Relaxed structures from a DFT study of the aqueous cleavage of the Hf-N bond of Hf(NH2)3-NHHf(NH2)3 (a cluster model of a nitrogen-rich nitride of Hf) by HF2⁻; 3 further explicit waters

They can include metastable forms and fragments. Learned potentials proposed many of the starting structures.

The reactants' complex (2 F, 20 H, 2 Hf, 7 N and 3 O atoms, charge -1, singlet), relaxed in B3LYP-D4 in a continuum of water:
34
pbc="F F F"
N 2.08 1.465 -0.597
Hf 0.067 0.886 -1.741
N 1.683 0.085 -3.305
N 0.746 -1.312 -0.784
N -0.89 1.464 0.237
Hf -1.298 0.12 2.052
N -3.005 -0.618 0.651
N -0.834 -1.825 2.646
N 0.809 0.9 2.656
F -1.935 -2.429 -1.094
F 2.618 -0.552 1.238
O -1.496 -0.201 -2.434
O -2.311 0.923 3.378
O -0.102 2.49 -2.709
H 2.375 0.734 0.084
H 1.973 2.336 -0.07
H 2.096 0.849 -3.846
H 2.463 -0.436 -2.894
H -0.121 -1.831 -0.587
H 1.317 -1.216 0.071
H -1.806 1.826 -0.053
H -3.462 0.113 0.1
H -2.639 -1.333 -0.022
H -1.106 -2.284 3.515
H -0.287 -2.491 2.098
H 1.549 0.354 2.151
H 0.979 1.893 2.473
H 2.868 1.622 -1.231
H -1.686 -1.075 -2.001
H -3.743 -1.071 1.196
H 1.246 -0.545 -3.985
H 1.283 -1.903 -1.422
H 0.967 0.762 3.657
H -0.397 2.299 0.574

The products' complex (2 F, 20 H, 2 Hf, 7 N and 3 O atoms, charge -1, singlet), relaxed in B3LYP-D4 in a continuum of water:
34
pbc="F F F"
N -3.544 0.955 1.611
Hf -1.928 0.794 0.249
N -3.361 1.235 -1.648
N -2.154 3.32 0.347
N -0.356 1.464 -1.44
Hf 2.395 -1.536 -0.525
N 0.491 -2.374 0.716
N 4.409 -1.08 -1.026
N 3.58 -2.726 1.452
F 2.349 -3.462 -1.241
F 2.161 -0.062 0.92
O -0.317 1.003 1.513
O 1.482 -0.668 -1.935
O -1.955 -1.056 -0.136
H 3.969 -2.06 2.125
H -3.909 1.812 2.027
H -4.306 0.89 -1.458
H -3.045 0.752 -2.494
H -3.12 3.642 0.245
H -1.607 3.832 -0.35
H -0.742 1.739 -2.347
H 0.358 -3.381 0.602
H 0.583 -2.205 1.72
H 4.721 -0.521 -1.821
H 0.202 2.259 -1.121
H 2.967 -3.347 1.985
H 4.363 -3.3 1.13
H -4.115 0.182 1.954
H 0.562 0.623 1.315
H -0.395 -1.912 0.417
H -3.463 2.222 -1.901
H -1.836 3.659 1.259
H 5.242 -1.377 -0.515
H 0.32 0.687 -1.628

An intermediate (2 F, 20 H, 2 Hf, 7 N and 3 O atoms, charge -1, singlet), relaxed in B3LYP-D4 in a continuum of water:
34
pbc="F F F"
N -1.53 0.478 -1.874
Hf -1.588 -1.245 -0.043
N -1.811 0.718 1.211
N -3.92 -0.789 -0.28
N 0.633 -0.929 -0.075
Hf 1.952 0.341 1.345
N 3.672 -0.213 -0.443
N 2.858 -1.34 2.257
N 1.349 1.977 -0.324
F 3.361 1.778 1.752
F -1.306 2.891 -0.467
O -1.745 -2.571 -1.612
O 0.66 0.759 2.658
O -1.741 -2.409 1.417
H -1.464 1.437 -1.48
H -0.725 0.354 -2.493
H -2.655 0.767 1.786
H -1.758 1.587 0.645
H -4.131 0.087 -0.766
H -4.392 -0.735 0.627
H 0.891 -0.675 -1.034
H 4.618 -0.103 -0.069
H 3.604 -1.179 -0.773
H 3.615 -1.909 1.875
H 2.582 -1.755 3.147
H 1.937 2.804 -0.199
H 0.363 2.312 -0.319
H -2.352 0.457 -2.481
H -1.781 -2.272 -2.53
H 3.629 0.376 -1.279
H -0.991 0.75 1.854
H -4.391 -1.53 -0.806
H 1.53 1.651 -1.277
H 1.027 -1.868 0.051

An intermediate (2 F, 20 H, 2 Hf, 7 N and 3 O atoms, charge -1, singlet), relaxed in B3LYP-D4 in a continuum of water:
34
pbc="F F F"
N -1.599 1.754 -2.209
Hf -1.686 -0.684 -1.585
N -1.63 -1.005 -3.974
N 0.663 -0.23 -2.223
N -1.315 0.226 0.463
Hf 0.685 0.429 1.604
N 2.025 -0.827 3.234
N 2.17 1.98 2.748
N 0.098 -1.91 1.524
F 0.193 2.369 1.01
F -0.449 0.603 3.395
O -1.188 -2.464 -1.057
O 2.011 0.109 0.269
O -3.609 -0.653 -1.645
H -0.805 2.242 -1.786
H -2.439 2.239 -1.884
H -2.404 -1.604 -4.273
H -0.772 -1.445 -4.316
H 1.082 -1.038 -2.689
H 1.207 -0.079 -1.343
H -1.694 1.175 0.492
H 2.586 -0.262 3.876
H 1.42 -1.401 3.826
H 2.075 2.882 2.279
H 1.921 2.131 3.729
H -0.356 -2.145 0.617
H 0.896 -2.542 1.619
H -1.54 1.932 -3.215
H 3.164 1.737 2.732
H 2.679 -1.47 2.78
H -1.73 -0.13 -4.498
H 0.841 0.572 -2.831
H -0.561 -2.177 2.261
H -1.939 -0.316 1.071

An intermediate (2 F, 20 H, 2 Hf, 7 N and 3 O atoms, charge -1, singlet), relaxed in B3LYP-D4 in a continuum of water:
34
pbc="F F F"
N -3.014 2.599 1.119
Hf -1.423 1.33 0.493
N -1.887 2.602 -1.646
N -2.909 -0.167 -0.643
N 0.1 0.202 -0.916
Hf 2.08 -0.395 -0.145
N 1.163 -2.686 -0.509
N 1.258 -0.899 1.984
N 3.883 -1.681 0.761
F -1.376 -2.276 -1.578
F 3.022 -0.707 -1.907
O 0.168 2.632 0.786
O 2.679 1.308 0.369
O -1.332 0.156 1.986
H 4.713 -1.622 0.163
H -3.451 3.357 0.593
H -1.41 2.248 -2.479
H -1.585 3.573 -1.538
H -3.642 -0.484 -0.005
H -3.393 0.244 -1.445
H -0.383 -0.604 -1.338
H 1.721 -3.196 -1.199
H 1.116 -3.292 0.313
H 1.798 -0.438 2.72
H 0.272 -0.532 2.054
H 4.173 -1.355 1.687
H 3.673 -2.678 0.86
H -3.499 2.535 2.015
H 1.068 2.255 0.67
H 0.197 -2.621 -0.897
H -2.882 2.637 -1.879
H -2.41 -1.014 -0.991
H 1.23 -1.893 2.225
H 0.281 0.859 -1.682

An intermediate (2 F, 20 H, 2 Hf, 7 N and 3 O atoms, charge -1, singlet), relaxed in B3LYP-D4 in a continuum of water:
34
pbc="F F F"
N -1.733 -0.764 -0.895
Hf -1.674 1.422 0.327
N -4.007 1.217 -0.302
N -1.85 -0.007 1.916
N 0.584 1.535 0.507
Hf 2.136 0.093 -0.411
N 1.14 -1.613 -1.257
N 1.216 -0.966 1.564
N 3.684 -1.679 0.325
F 3.821 0.231 -1.603
F 3.34 1.064 0.981
O -1.395 2.093 -1.669
O 1.412 1.153 -2.06
O -2.097 3.009 1.273
H 3.286 -2.578 0.605
H -2.111 -0.704 -1.843
H -4.608 1.142 0.524
H -4.228 0.411 -0.893
H -1.992 -1.015 1.846
H -1.987 0.245 2.896
H 0.793 1.613 1.506
H -2.262 -1.499 -0.421
H 1.002 -1.687 -2.265
H 1.201 -1.986 1.515
H 0.244 -0.664 1.739
H 4.32 -1.867 -0.453
H 4.263 -1.353 1.102
H -0.755 -1.107 -0.99
H -1.694 1.575 -2.427
H 1.182 -2.563 -0.886
H -4.323 2.045 -0.813
H 0.497 1.481 -1.965
H 1.752 -0.725 2.401
H 0.842 2.45 0.126
